Relaxed structures from a DFT study of the gas-phase reaction Hf(CH3O)(MeCp)2(CH3) + HOSiH2OSiH2OH → Hf(OSiH2OSiH2OH)(CH3O)(MeCp)2 + CH4; second reactant: a molecular model of a pair of neighbouring silanols, surface modeled: silica

They can include metastable forms and fragments. Learned potentials proposed many of the starting structures.

A free molecule (13 C, 22 H, 1 Hf, 4 O and 2 Si atoms, singlet), relaxed in ωB97X-D3(BJ):
42
pbc="F F F"
Hf -0.305 -0.281 0.614
C -1.113 3.132 -0.192
H -2.03 2.833 -0.719
H -0.283 3.149 -0.912
H -1.261 4.157 0.184
C -0.816 2.209 0.953
C -1.762 1.453 1.697
H -2.838 1.438 1.52
C -1.074 0.789 2.753
H -1.53 0.16 3.517
C 0.299 1.084 2.629
H 1.102 0.707 3.262
C 0.459 1.951 1.509
H 1.401 2.353 1.134
C 0.017 -2.993 -1.551
H 1.105 -2.897 -1.426
H -0.282 -2.352 -2.392
H -0.207 -4.037 -1.824
C -0.697 -2.602 -0.287
C -1.978 -1.992 -0.177
H -2.629 -1.731 -1.011
C -2.254 -1.759 1.19
H -3.157 -1.303 1.595
C -1.142 -2.232 1.942
H -1.042 -2.215 3.027
C -0.2 -2.764 1.03
H 0.778 -3.169 1.285
C -1.449 0.441 -2.331
H -1.097 1.183 -3.07
H -1.55 -0.53 -2.85
H -2.455 0.751 -1.994
O -0.55 0.358 -1.262
O 1.649 -0.637 0.492
Si 3.197 -0.228 0.693
H 4.035 -1.454 0.755
H 3.376 0.558 1.943
O 3.717 0.699 -0.553
Si 3.085 1.03 -2.032
H 4.029 1.941 -2.715
H 2.94 -0.254 -2.771
O 1.648 1.8 -1.947
H 0.867 1.253 -1.709

The reactants' complex (14 C, 26 H, 1 Hf, 4 O and 2 Si atoms, singlet), relaxed in ωB97X-D3(BJ):
47
pbc="F F F"
Hf 0.286 0.766 0.587
C 0.877 -1.331 1.166
H 1.547 -1.366 2.043
H 1.394 -1.865 0.354
H -0.017 -1.92 1.43
C 3.645 -0.499 -0.075
H 3.29 -1.252 -0.792
H 3.692 -0.96 0.921
H 4.668 -0.209 -0.365
C 2.758 0.712 -0.085
C 2.027 1.197 -1.194
H 1.932 0.681 -2.15
C 1.44 2.444 -0.844
H 0.816 3.066 -1.488
C 1.815 2.738 0.488
H 1.535 3.627 1.051
C 2.597 1.658 0.969
H 3.04 1.576 1.963
C -3.147 1.746 0.403
H -2.916 2.545 -0.318
H -4.052 2.047 0.953
H -3.383 0.826 -0.15
C -2.012 1.53 1.363
C -1.719 0.333 2.059
H -2.247 -0.612 1.934
C -0.619 0.573 2.928
H -0.162 -0.158 3.594
C -0.211 1.911 2.754
H 0.61 2.406 3.274
C -1.056 2.499 1.767
H -1.018 3.53 1.416
C -1.159 0.717 -2.299
H -1.752 -0.038 -2.841
H -0.277 0.965 -2.913
H -1.775 1.624 -2.187
O -0.774 0.211 -1.038
O -2.666 -1.711 -0.536
H -1.965 -1.032 -0.638
Si -2.245 -3.287 -0.617
H -1.635 -3.743 0.661
H -3.48 -4.048 -0.904
O -1.166 -3.569 -1.817
Si 0.418 -3.371 -2.168
H 0.71 -4.039 -3.455
H 1.22 -3.976 -1.073
O 0.793 -1.787 -2.362
H 0.349 -1.156 -1.768
